Relaxed structures from a DFT study of the reaction Si-CH3 + HF → Si-F + CH4 of one molecule with one Si-CH3 bond in organosilicate glass (SiCOH) with two methyl groups to three Si (modelled as Si27C18O45H54)

They can include metastable forms, forms that only their symmetry keeps from distorting, and reference structures, such as a clean host or a free molecule. Many lattices were held, and may come from another functional. Learned potentials proposed many of the starting structures, and made any amorphous part.

A cell of the film after the gas was taken out (18 C, 54 H, 45 O and 27 Si atoms), relaxed in r2SCAN+rVV10:
144
Lattice="12.579 0.0609 0.2249 0.062 11.8359 0.0011 0.2299 -0.0009 12.4264" pbc="T T T"
C 11.431 2.822 0.216
O 0.935 9.616 0.172
H 7.387 8.23 0.291
O 8.155 11.243 0.289
O 12.012 0.074 0.393
H 2.908 4.284 0.442
C 6.518 8.89 0.386
Si 2.495 9.207 0.355
Si 4.343 11.762 0.486
H 9.027 5.944 0.688
O 3.333 10.537 0.747
O 3.643 1.304 1.046
Si 2.183 2.012 1.017
H 5.77 8.38 1.002
H 6.027 6.115 1.14
C 10.81 9.453 1.098
Si 12.316 10.488 1.127
Si 7.007 10.487 1.163
H 11.602 2.969 1.289
C 2.354 3.818 1.262
H 1.37 4.295 1.333
H 5.539 4.423 1.338
H 10.658 6.232 1.313
O 5.73 11.497 1.266
H 2.236 7.007 1.445
H 9.937 10.019 1.426
H 9.896 4.651 1.529
C 9.709 5.729 1.518
H 4.39 5.722 1.682
C 2.661 7.979 1.717
H 10.928 8.578 1.744
C 5.439 5.43 1.758
H 3.703 7.827 2.013
O 1.23 1.399 2.169
H 2.891 4.009 2.195
O 0.198 10.804 2.434
H 9.003 1.892 2.506
H 2.125 8.345 2.601
O 7.604 10.252 2.656
O 8.495 7.791 3.048
Si 0.424 0.397 3.134
Si 8.979 6.244 3.123
O 7.69 5.295 3.458
Si 6.059 5.423 3.486
C 8.831 1.717 3.574
H 8.429 0.704 3.673
O 11.613 1.182 3.75
Si 8.187 9.225 3.769
H 10.501 10.062 3.819
H 8.069 2.429 3.906
H 2.826 5.428 3.903
H 1.066 5.337 4.143
O 5.438 4.162 4.3
O 10.062 6.068 4.338
O 5.664 6.787 4.305
O 1.329 0.13 4.45
Si 10.4 1.961 4.49
O 10.782 3.551 4.563
C 9.714 9.873 4.554
C 2.031 5.41 4.654
O 7.024 8.974 4.897
H 9.54 10.793 5.118
H 4.99 1.291 5.171
O 1.954 2.581 5.181
H 2.064 6.371 5.179
H 10.088 9.115 5.253
Si 10.332 4.871 5.397
Si 6.372 7.623 5.505
H 6.674 1.66 5.575
Si 1.584 1.1 5.717
Si 5.295 3.631 5.844
C 5.634 1.832 5.871
Si 2.265 4.041 5.859
O 10.313 1.434 6.039
O 7.554 6.735 6.174
O 8.989 4.546 6.251
O 3.802 4.01 6.405
O 11.531 5.302 6.406
H 7.376 11.055 6.427
O 2.774 0.535 6.644
O 0.249 1.113 6.609
O 5.282 7.956 6.641
O 6.376 4.428 6.77
H 5.496 1.4 6.864
H 11.561 9.393 6.93
Si 7.726 5.307 6.952
H 12.553 7.93 6.951
O 1.224 4.214 7.112
O 4.074 10.172 7.224
H 8.399 0.283 7.342
Si 11.343 1.577 7.284
H 8.769 10.379 7.287
C 7.98 11.137 7.336
C 12.001 8.631 7.584
Si 12.221 4.51 7.67
Si 2.918 11.177 7.732
O 11.407 3.1 7.824
O 1.509 10.406 7.791
Si 4.851 8.908 7.866
H 11.181 8.084 8.059
O 10.838 0.56 8.428
Si 0.482 9.43 8.586
C 8.031 5.602 8.74
O 6.136 9.446 8.694
H 4.119 2.855 8.811
Si 6.932 10.873 8.809
O 5.806 0.269 8.94
H 8.835 6.332 8.879
O 3.884 8.086 8.852
H 7.131 6.009 9.214
O 3.278 11.75 9.202
H 8.307 4.68 9.261
C 12.057 5.41 9.258
H 12.57 6.374 9.263
H 2.474 5.454 9.447
H 11.004 5.568 9.508
O 1.331 8.396 9.511
Si 4.512 0.674 9.846
C 4.255 2.492 9.836
O 12.114 10.411 9.765
Si 11.415 11.86 9.871
H 7.943 2.063 10.036
H 12.499 4.792 10.047
Si 2.777 7.834 10.014
O 7.796 10.806 10.185
H 5.103 3.03 10.273
O 12.402 1.127 10.444
H 3.35 2.745 10.397
C 2.694 6.029 10.352
H 3.661 5.687 10.735
O 10.159 11.736 10.863
C 7.92 1.71 11.073
H 1.93 5.794 11.101
Si 8.579 11.804 11.204
O 4.79 0.075 11.329
H 6.893 1.798 11.439
O 3.245 8.637 11.35
H 8.542 2.382 11.674
H 6.325 9.041 11.813
Si 12.676 1.415 12.024
O 1.687 1.665 12.011
H 11.883 3.762 12.129
H 10.597 2.606 12.502
H 10.851 9.107 12.502
